Relaxed structures: P-4m2 AlInP2(100) [zincblende (110)] on R3m InSe(0001)

6 cells of AlInP2(100) on 10 of InSe(0001), with [011] along [10-10]; the film is strained by +2.5% and +0.2% in the plane and −0.6% along its normal. The learned potential PET-MAD placed the film on the substrate, for up to three pairs of terminations. DFT then relaxed up to 6 Å on each side of the interface, with the rest of the substrate held and the rest of the film rigid, and the same atoms of each slab alone.

The interface (30 Al, 90 In, 60 P and 60 Se atoms), relaxed in r2SCAN+rVV10:
240
Lattice="0 6.9663 0 -20.11 0 0 0 0 57.6" pbc="T T F"
Se -20.105 0.006 7.037
Se -16.083 0.006 7.037
Se -12.061 0.006 7.037
Se -8.039 0.006 7.037
Se -4.017 0.006 7.037
Se -18.094 3.489 7.037
Se -14.072 3.489 7.037
Se -10.05 3.489 7.037
Se -6.028 3.489 7.037
Se -2.006 3.489 7.037
In -20.105 2.328 8.31
In -16.083 2.328 8.31
In -12.061 2.328 8.31
In -8.039 2.328 8.31
In -4.017 2.328 8.31
In -18.094 5.812 8.31
In -14.072 5.812 8.31
In -10.05 5.812 8.31
In -6.028 5.812 8.31
In -2.006 5.812 8.31
In -16.088 2.322 11.106
In -12.066 2.322 11.106
In -8.044 2.322 11.106
In -4.022 2.322 11.106
In 0 2.322 11.106
In -18.099 5.805 11.106
In -14.077 5.805 11.106
In -10.055 5.805 11.106
In -6.033 5.805 11.106
In -2.011 5.805 11.106
Se -16.088 0 12.376
Se -12.066 0 12.376
Se -8.044 0 12.376
Se -4.022 0 12.376
Se 0 0 12.376
Se -18.099 3.483 12.376
Se -14.077 3.483 12.376
Se -10.055 3.483 12.376
Se -6.033 3.483 12.376
Se -2.011 3.483 12.376
Se -16.088 2.322 15.48
Se -12.066 2.322 15.48
Se -8.044 2.322 15.48
Se -4.022 2.322 15.48
Se 0 2.322 15.48
Se -18.099 5.805 15.48
Se -14.077 5.805 15.48
Se -10.055 5.805 15.48
Se -6.033 5.805 15.48
Se -2.011 5.805 15.48
In -18.099 1.161 16.75
In -14.077 1.161 16.75
In -10.055 1.161 16.75
In -6.033 1.161 16.75
In -2.011 1.161 16.75
In -16.088 4.644 16.75
In -12.066 4.644 16.75
In -8.044 4.644 16.75
In -4.022 4.644 16.75
In 0 4.644 16.75
In -18.099 1.161 19.538
In -14.077 1.161 19.538
In -10.055 1.161 19.538
In -6.033 1.161 19.538
In -2.011 1.161 19.538
In -16.088 4.644 19.538
In -12.066 4.644 19.538
In -8.044 4.644 19.538
In -4.022 4.644 19.538
In 0 4.644 19.538
Se -16.088 2.322 20.808
Se -12.066 2.322 20.808
Se -8.044 2.322 20.808
Se -4.022 2.322 20.808
Se 0 2.322 20.808
Se -18.099 5.805 20.808
Se -14.077 5.805 20.808
Se -10.055 5.805 20.808
Se -6.033 5.805 20.808
Se -2.011 5.805 20.808
Se -18.099 1.161 23.913
Se -14.077 1.161 23.913
Se -10.055 1.161 23.913
Se -6.033 1.161 23.913
Se -2.011 1.161 23.913
Se -16.088 4.644 23.913
Se -12.066 4.644 23.913
Se -8.044 4.644 23.913
Se -4.022 4.644 23.913
Se 0 4.644 23.913
In -0.009 0.006 25.149
In -12.068 0.005 25.185
In -18.098 3.488 25.166
In -14.083 3.485 25.187
In -10.047 3.478 25.2
In -6.037 3.487 25.156
In -2.01 3.477 25.177
In -16.086 6.965 25.2
In -8.045 6.961 25.189
In -4.012 6.963 25.168
In -0.034 0.049 27.902
In -18.103 3.526 27.937
In -6.018 3.465 27.916
In -3.972 6.929 27.938
In -16.115 0.02 28.013
In -12.063 0.007 27.984
In -10.04 3.446 28.011
In -14.108 3.514 27.988
In -2.014 3.458 27.957
In -8.046 6.925 27.989
Se -5.987 1.136 29.15
Se -18.161 1.203 29.186
Se -12.06 4.639 29.226
Se -4.028 4.603 29.2
Se -0.014 4.706 29.161
Se -10.045 1.116 29.291
Se -14.081 1.194 29.272
Se -2.015 1.154 29.264
Se -8.004 4.598 29.275
Se -16.122 4.658 29.291
P -10.284 3.492 32.345
P -13.626 5.796 32.34
P -16.948 1.159 32.38
P -6.948 1.182 32.393
P -0.219 3.458 32.379
P -3.561 5.852 32.385
In -14.505 1.101 32.825
In -7.848 3.456 32.841
In -4.506 1.125 32.889
In -17.883 3.412 32.864
In -11.193 5.746 32.862
In -1.122 5.727 32.876
Al -17.635 0.234 34.432
P -20.058 0.334 34.442
P -10.032 0.349 34.44
Al -7.615 0.254 34.446
Al -0.89 2.542 34.439
Al -10.95 2.567 34.412
P -13.366 2.667 34.428
P -3.313 2.689 34.444
Al -14.297 4.88 34.408
Al -4.25 4.901 34.425
P -16.717 4.984 34.437
P -6.673 5.008 34.432
P -10.185 3.609 36.443
P -13.54 5.926 36.442
P -16.881 1.286 36.454
P -6.833 1.296 36.459
In -14.316 1.394 36.452
In -4.268 1.4 36.46
P -0.126 3.604 36.453
In -17.67 3.713 36.46
In -7.62 3.725 36.453
P -3.482 5.937 36.453
In -10.977 6.037 36.462
In -0.914 6.034 36.462
Al -17.662 0.23 38.44
Al -7.607 0.23 38.44
P -20.076 0.341 38.44
P -10.021 0.341 38.44
Al -10.958 2.553 38.44
Al -0.903 2.553 38.44
P -13.373 2.663 38.44
P -3.318 2.663 38.44
Al -14.31 4.875 38.44
Al -4.255 4.875 38.44
P -16.725 4.985 38.44
P -6.67 4.985 38.44
P -16.885 1.304 40.428
P -6.83 1.304 40.428
In -14.324 1.399 40.428
In -4.269 1.399 40.428
P -10.182 3.626 40.428
P -0.127 3.626 40.428
In -17.676 3.721 40.428
In -7.621 3.721 40.428
P -13.533 5.948 40.428
P -3.478 5.948 40.428
In -10.973 6.043 40.428
In -0.918 6.043 40.428
Al -17.662 0.23 42.416
Al -7.607 0.23 42.416
P -20.076 0.341 42.416
P -10.021 0.341 42.416
Al -10.958 2.553 42.416
Al -0.903 2.553 42.416
P -13.373 2.663 42.416
P -3.318 2.663 42.416
Al -14.31 4.875 42.416
Al -4.255 4.875 42.416
P -16.725 4.985 42.416
P -6.67 4.985 42.416
P -16.885 1.304 44.403
P -6.83 1.304 44.403
In -14.324 1.399 44.403
In -4.269 1.399 44.403
P -10.182 3.626 44.403
P -0.127 3.626 44.403
In -17.676 3.721 44.403
In -7.621 3.721 44.403
P -13.533 5.948 44.403
P -3.478 5.948 44.403
In -10.973 6.043 44.403
In -0.918 6.043 44.403
Al -17.673 0.219 46.363
Al -7.618 0.219 46.363
P -20.095 0.325 46.417
P -10.04 0.325 46.417
Al -10.97 2.541 46.363
Al -0.915 2.541 46.363
P -13.391 2.647 46.417
P -3.336 2.647 46.417
Al -14.321 4.863 46.363
Al -4.266 4.863 46.363
P -16.743 4.97 46.417
P -6.688 4.97 46.417
P -16.869 1.318 48.333
P -6.814 1.318 48.333
P -10.165 3.64 48.333
P -0.11 3.64 48.333
P -13.517 5.963 48.333
P -3.462 5.963 48.333
In -14.311 1.406 48.483
In -4.256 1.406 48.483
In -17.663 3.728 48.483
In -7.608 3.728 48.483
In -10.96 6.05 48.483
In -0.905 6.05 48.483
Al -11.174 2.251 49.931
Al -1.119 2.251 49.931
Al -14.526 4.573 49.931
Al -4.471 4.573 49.931
Al -17.878 6.895 49.931
Al -7.822 6.895 49.931
P -10.079 0.26 50.582
P -0.024 0.26 50.582
P -13.431 2.583 50.582
P -3.376 2.583 50.582
P -16.783 4.905 50.582
P -6.728 4.905 50.582

The strained slab of P-4m2 AlInP2(100) [zincblende (110)] alone (30 Al, 30 In and 60 P atoms), relaxed in r2SCAN+rVV10:
120
Lattice="0 6.9663 0 -20.11 0 0 0 0 32" pbc="T T F"
P -16.978 1.167 6.883
P -6.924 1.167 6.883
P -10.276 3.489 6.884
P -0.221 3.489 6.884
P -13.627 5.811 6.883
P -3.572 5.811 6.883
In -14.551 1.085 7.437
In -4.497 1.085 7.437
In -17.903 3.407 7.438
In -7.849 3.407 7.438
In -11.2 5.729 7.437
In -1.145 5.729 7.438
Al -17.651 0.239 8.947
Al -7.596 0.239 8.947
Al -10.949 2.56 8.947
Al -0.893 2.561 8.947
Al -14.3 4.883 8.946
Al -4.245 4.883 8.947
P -20.072 0.347 8.982
P -10.016 0.347 8.981
P -13.369 2.67 8.981
P -3.313 2.67 8.981
P -16.72 4.992 8.981
P -6.666 4.992 8.982
P -16.886 1.29 10.98
P -6.831 1.29 10.98
In -14.32 1.399 11.004
In -4.265 1.399 11.003
P -10.183 3.613 10.979
P -0.128 3.613 10.98
In -17.672 3.721 11.004
In -7.617 3.721 11.004
P -13.535 5.934 10.98
P -3.48 5.934 10.98
In -10.969 6.043 11.004
In -0.914 6.043 11.004
Al -17.654 0.241 12.977
Al -7.599 0.241 12.977
P -20.069 0.352 12.977
P -10.014 0.352 12.977
Al -10.951 2.563 12.977
Al -0.896 2.563 12.977
P -13.366 2.674 12.977
P -3.311 2.674 12.977
Al -14.302 4.886 12.977
Al -4.247 4.886 12.977
P -16.717 4.996 12.977
P -6.662 4.996 12.977
P -16.877 1.315 14.964
P -6.822 1.315 14.964
In -14.317 1.41 14.964
In -4.262 1.41 14.964
P -10.174 3.637 14.964
P -0.119 3.637 14.964
In -17.668 3.732 14.964
In -7.613 3.732 14.964
P -13.526 5.959 14.964
P -3.471 5.959 14.964
In -10.965 6.054 14.964
In -0.91 6.054 14.964
Al -17.654 0.241 16.952
Al -7.599 0.241 16.952
P -20.069 0.352 16.952
P -10.014 0.352 16.952
Al -10.951 2.563 16.952
Al -0.896 2.563 16.952
P -13.366 2.674 16.952
P -3.311 2.674 16.952
Al -14.302 4.886 16.952
Al -4.247 4.886 16.952
P -16.717 4.996 16.952
P -6.662 4.996 16.952
P -16.877 1.315 18.939
P -6.822 1.315 18.939
In -14.317 1.41 18.94
In -4.262 1.41 18.94
P -10.174 3.637 18.939
P -0.119 3.637 18.939
In -17.668 3.732 18.94
In -7.613 3.732 18.94
P -13.526 5.959 18.939
P -3.471 5.959 18.939
In -10.965 6.054 18.94
In -0.91 6.054 18.94
Al -17.665 0.23 20.9
Al -7.61 0.23 20.9
Al -10.962 2.552 20.9
Al -0.907 2.552 20.9
Al -14.314 4.874 20.9
Al -4.259 4.874 20.9
P -20.087 0.336 20.953
P -10.032 0.336 20.953
P -13.383 2.658 20.953
P -3.329 2.658 20.953
P -16.735 4.981 20.953
P -6.68 4.981 20.953
P -16.861 1.329 22.869
P -6.806 1.329 22.869
P -10.158 3.651 22.869
P -0.103 3.651 22.869
P -13.509 5.973 22.869
P -3.454 5.973 22.869
In -14.304 1.417 23.02
In -4.249 1.417 23.02
In -17.655 3.739 23.02
In -7.6 3.739 23.02
In -10.952 6.061 23.02
In -0.897 6.061 23.02
Al -11.167 2.262 24.467
Al -1.111 2.262 24.467
Al -14.518 4.584 24.467
Al -4.463 4.584 24.467
Al -17.87 6.906 24.467
Al -7.815 6.906 24.467
P -10.072 0.271 25.118
P -0.017 0.271 25.118
P -13.423 2.594 25.118
P -3.368 2.594 25.118
P -16.775 4.916 25.118
P -6.72 4.916 25.118

The interface (30 Al, 90 In, 60 P and 60 Se atoms), relaxed in r2SCAN+rVV10:
240
Lattice="0 6.9663 0 -20.11 0 0 0 0 57.6" pbc="T T F"
Se -20.105 0.006 6.977
Se -16.083 0.006 6.977
Se -12.061 0.006 6.977
Se -8.039 0.006 6.977
Se -4.017 0.006 6.977
Se -18.094 3.489 6.977
Se -14.072 3.489 6.977
Se -10.05 3.489 6.977
Se -6.028 3.489 6.977
Se -2.006 3.489 6.977
In -20.105 2.328 8.25
In -16.083 2.328 8.25
In -12.061 2.328 8.25
In -8.039 2.328 8.25
In -4.017 2.328 8.25
In -18.094 5.812 8.25
In -14.072 5.812 8.25
In -10.05 5.812 8.25
In -6.028 5.812 8.25
In -2.006 5.812 8.25
In -16.088 2.322 11.045
In -12.066 2.322 11.045
In -8.044 2.322 11.045
In -4.022 2.322 11.045
In 0 2.322 11.045
In -18.099 5.805 11.045
In -14.077 5.805 11.045
In -10.055 5.805 11.045
In -6.033 5.805 11.045
In -2.011 5.805 11.045
Se -16.088 0 12.316
Se -12.066 0 12.316
Se -8.044 0 12.316
Se -4.022 0 12.316
Se 0 0 12.316
Se -18.099 3.483 12.316
Se -14.077 3.483 12.316
Se -10.055 3.483 12.316
Se -6.033 3.483 12.316
Se -2.011 3.483 12.316
Se -16.088 2.322 15.42
Se -12.066 2.322 15.42
Se -8.044 2.322 15.42
Se -4.022 2.322 15.42
Se 0 2.322 15.42
Se -18.099 5.805 15.42
Se -14.077 5.805 15.42
Se -10.055 5.805 15.42
Se -6.033 5.805 15.42
Se -2.011 5.805 15.42
In -18.099 1.161 16.69
In -14.077 1.161 16.69
In -10.055 1.161 16.69
In -6.033 1.161 16.69
In -2.011 1.161 16.69
In -16.088 4.644 16.69
In -12.066 4.644 16.69
In -8.044 4.644 16.69
In -4.022 4.644 16.69
In 0 4.644 16.69
In -18.099 1.161 19.478
In -14.077 1.161 19.478
In -10.055 1.161 19.478
In -6.033 1.161 19.478
In -2.011 1.161 19.478
In -16.088 4.644 19.478
In -12.066 4.644 19.478
In -8.044 4.644 19.478
In -4.022 4.644 19.478
In 0 4.644 19.478
Se -16.088 2.322 20.748
Se -12.066 2.322 20.748
Se -8.044 2.322 20.748
Se -4.022 2.322 20.748
Se 0 2.322 20.748
Se -18.099 5.805 20.748
Se -14.077 5.805 20.748
Se -10.055 5.805 20.748
Se -6.033 5.805 20.748
Se -2.011 5.805 20.748
Se -18.099 1.161 23.852
Se -14.077 1.161 23.852
Se -10.055 1.161 23.852
Se -6.033 1.161 23.852
Se -2.011 1.161 23.852
Se -16.088 4.644 23.852
Se -12.066 4.644 23.852
Se -8.044 4.644 23.852
Se -4.022 4.644 23.852
Se 0 4.644 23.852
In -16.09 0.005 25.121
In -8.043 0.002 25.116
In -18.1 3.482 25.134
In -14.076 3.483 25.137
In -10.06 3.483 25.121
In -6.029 3.479 25.122
In -2.011 3.489 25.093
In -20.105 6.965 25.124
In -12.064 6.963 25.147
In -4.028 6.965 25.108
In -16.108 0.033 27.92
In -0.003 0.014 27.915
In -6.006 3.443 27.909
In -18.136 3.505 27.944
In -14.084 3.477 27.949
In -10.055 3.458 27.917
In -2.014 3.529 27.854
In -8.019 6.938 27.9
In -4.047 6.963 27.883
In -12.076 6.944 27.969
Se -2.039 1.207 29.09
Se -8.016 4.602 29.144
Se -10.019 1.133 29.192
Se -6.033 1.13 29.209
Se -18.126 1.182 29.23
Se -14.093 1.15 29.223
Se -12.058 4.607 29.243
Se -16.107 4.678 29.182
Se -4.013 4.655 29.17
Se -0.05 4.663 29.201
P -11.808 0.9 32.374
P -1.736 0.88 32.442
P -15.137 3.223 32.376
P -5.096 3.226 32.376
P -18.479 5.554 32.373
P -8.442 5.585 32.425
Al -19.573 0.575 33.033
Al -9.548 0.605 33.036
Al -12.879 2.906 33.015
Al -2.836 2.888 33.043
Al -16.222 5.225 33.012
Al -6.178 5.225 33.044
In -16.012 2.054 34.485
In -5.975 2.054 34.485
In -19.369 4.373 34.473
In -9.33 4.393 34.507
In -12.678 6.701 34.488
In -2.613 6.684 34.534
P -18.572 1.963 34.633
P -8.533 1.982 34.639
P -11.886 4.287 34.633
P -1.82 4.273 34.638
P -15.233 6.603 34.633
P -5.175 6.608 34.647
P -18.461 5.612 36.55
Al -19.381 0.864 36.602
Al -9.337 0.87 36.604
P -11.757 0.972 36.556
P -1.691 0.974 36.576
Al -12.686 3.187 36.604
Al -2.629 3.183 36.608
P -15.106 3.292 36.557
P -5.051 3.291 36.554
Al -16.039 5.507 36.603
Al -5.984 5.505 36.609
P -8.401 5.624 36.568
P -18.603 1.948 38.568
P -8.548 1.948 38.568
In -16.043 2.043 38.568
In -5.988 2.043 38.568
P -11.9 4.27 38.568
P -1.845 4.27 38.568
In -19.394 4.365 38.568
In -9.339 4.365 38.568
P -15.252 6.592 38.568
P -5.197 6.592 38.568
In -12.691 6.687 38.568
In -2.636 6.687 38.568
Al -19.38 0.875 40.556
Al -9.325 0.875 40.556
P -11.74 0.985 40.556
P -1.685 0.985 40.556
Al -12.677 3.197 40.556
Al -2.622 3.197 40.556
P -15.092 3.307 40.556
P -5.037 3.307 40.556
Al -16.028 5.519 40.556
Al -5.973 5.519 40.556
P -18.443 5.629 40.556
P -8.388 5.629 40.556
P -18.603 1.948 42.543
P -8.548 1.948 42.543
In -16.043 2.043 42.543
In -5.988 2.043 42.543
P -11.9 4.27 42.543
P -1.845 4.27 42.543
In -19.394 4.365 42.543
In -9.339 4.365 42.543
P -15.252 6.592 42.543
P -5.197 6.592 42.543
In -12.691 6.687 42.543
In -2.636 6.687 42.543
Al -19.38 0.875 44.531
Al -9.325 0.875 44.531
P -11.74 0.985 44.531
P -1.685 0.985 44.531
Al -12.677 3.197 44.531
Al -2.622 3.197 44.531
P -15.092 3.307 44.531
P -5.037 3.307 44.531
Al -16.028 5.519 44.531
Al -5.973 5.519 44.531
P -18.443 5.629 44.531
P -8.388 5.629 44.531
P -18.619 1.919 46.53
P -8.565 1.919 46.53
In -16.051 2.028 46.488
In -5.996 2.028 46.488
P -11.916 4.241 46.53
P -1.861 4.241 46.53
In -19.402 4.35 46.488
In -9.347 4.35 46.488
P -15.268 6.563 46.53
P -5.213 6.563 46.53
In -12.699 6.672 46.488
In -2.644 6.672 46.488
P -11.75 0.966 48.523
P -1.695 0.966 48.523
P -15.101 3.288 48.523
P -5.046 3.288 48.523
P -18.453 5.61 48.523
P -8.398 5.61 48.523
Al -19.388 0.848 48.559
Al -9.333 0.848 48.559
Al -12.685 3.17 48.559
Al -2.63 3.17 48.559
Al -16.036 5.492 48.559
Al -5.981 5.492 48.559
In -16.295 1.704 50.056
In -6.24 1.704 50.056
In -19.647 4.026 50.056
In -9.592 4.026 50.056
In -12.943 6.348 50.056
In -2.888 6.348 50.056
P -18.715 1.792 50.623
P -8.66 1.792 50.623
P -12.012 4.114 50.623
P -1.957 4.114 50.623
P -15.364 6.437 50.623
P -5.309 6.437 50.623

The strained slab of P-4m2 AlInP2(100) [zincblende (110)] alone (30 Al, 30 In and 60 P atoms), relaxed in r2SCAN+rVV10:
120
Lattice="0 6.9663 0 -20.11 0 0 0 0 32" pbc="T T F"
P -11.796 0.906 6.884
P -1.741 0.908 6.885
P -15.148 3.229 6.884
P -5.094 3.23 6.884
P -18.499 5.55 6.885
P -8.444 5.552 6.883
Al -19.594 0.573 7.534
Al -9.54 0.575 7.534
Al -12.892 2.895 7.534
Al -2.838 2.898 7.534
Al -16.244 5.218 7.534
Al -6.188 5.22 7.535
In -16.03 2.05 8.982
In -5.976 2.051 8.982
In -19.381 4.372 8.982
In -9.326 4.373 8.981
In -12.678 6.694 8.982
In -2.622 6.694 8.982
P -18.587 1.962 9.133
P -8.532 1.963 9.132
P -11.884 4.284 9.132
P -1.828 4.283 9.133
P -15.235 6.606 9.133
P -5.179 6.607 9.133
P -11.756 0.969 11.05
P -1.703 0.969 11.049
P -15.109 3.292 11.049
P -5.056 3.292 11.049
P -18.462 5.614 11.049
P -8.407 5.614 11.05
Al -19.392 0.863 11.101
Al -9.336 0.864 11.1
Al -12.689 3.184 11.1
Al -2.635 3.184 11.1
Al -16.041 5.506 11.1
Al -5.986 5.507 11.1
P -18.603 1.948 13.061
P -8.548 1.948 13.061
In -16.043 2.043 13.062
In -5.988 2.043 13.062
P -11.9 4.27 13.061
P -1.845 4.27 13.061
In -19.394 4.365 13.062
In -9.339 4.365 13.062
P -15.252 6.592 13.061
P -5.197 6.592 13.061
In -12.691 6.687 13.062
In -2.636 6.687 13.062
Al -19.38 0.875 15.049
Al -9.325 0.875 15.049
P -11.74 0.985 15.049
P -1.685 0.985 15.049
Al -12.677 3.197 15.049
Al -2.622 3.197 15.049
P -15.092 3.307 15.049
P -5.037 3.307 15.049
Al -16.028 5.519 15.049
Al -5.973 5.519 15.049
P -18.443 5.629 15.049
P -8.388 5.629 15.049
P -18.603 1.948 17.036
P -8.548 1.948 17.036
In -16.043 2.043 17.037
In -5.988 2.043 17.037
P -11.9 4.27 17.036
P -1.845 4.27 17.036
In -19.394 4.365 17.037
In -9.339 4.365 17.037
P -15.252 6.592 17.036
P -5.197 6.592 17.036
In -12.691 6.687 17.037
In -2.636 6.687 17.037
Al -19.38 0.875 19.024
Al -9.325 0.875 19.024
P -11.74 0.985 19.025
P -1.685 0.985 19.025
Al -12.677 3.197 19.024
Al -2.622 3.197 19.024
P -15.092 3.307 19.025
P -5.037 3.307 19.025
Al -16.028 5.519 19.024
Al -5.973 5.519 19.024
P -18.443 5.629 19.025
P -8.388 5.629 19.025
P -18.619 1.919 21.023
P -8.565 1.919 21.023
In -16.051 2.028 20.982
In -5.996 2.028 20.982
P -11.916 4.241 21.023
P -1.861 4.241 21.023
In -19.402 4.35 20.982
In -9.347 4.35 20.982
P -15.268 6.563 21.023
P -5.213 6.563 21.023
In -12.699 6.672 20.982
In -2.644 6.672 20.982
P -11.75 0.966 23.017
P -1.695 0.966 23.017
P -15.101 3.288 23.017
P -5.046 3.288 23.017
P -18.453 5.61 23.017
P -8.398 5.61 23.017
Al -19.388 0.848 23.052
Al -9.333 0.848 23.052
Al -12.685 3.17 23.052
Al -2.63 3.17 23.052
Al -16.036 5.492 23.052
Al -5.981 5.492 23.052
In -16.295 1.704 24.55
In -6.24 1.704 24.55
In -19.647 4.026 24.55
In -9.592 4.026 24.55
In -12.943 6.348 24.55
In -2.888 6.348 24.55
P -18.715 1.792 25.117
P -8.66 1.792 25.117
P -12.012 4.114 25.117
P -1.957 4.114 25.117
P -15.364 6.437 25.117
P -5.309 6.437 25.117
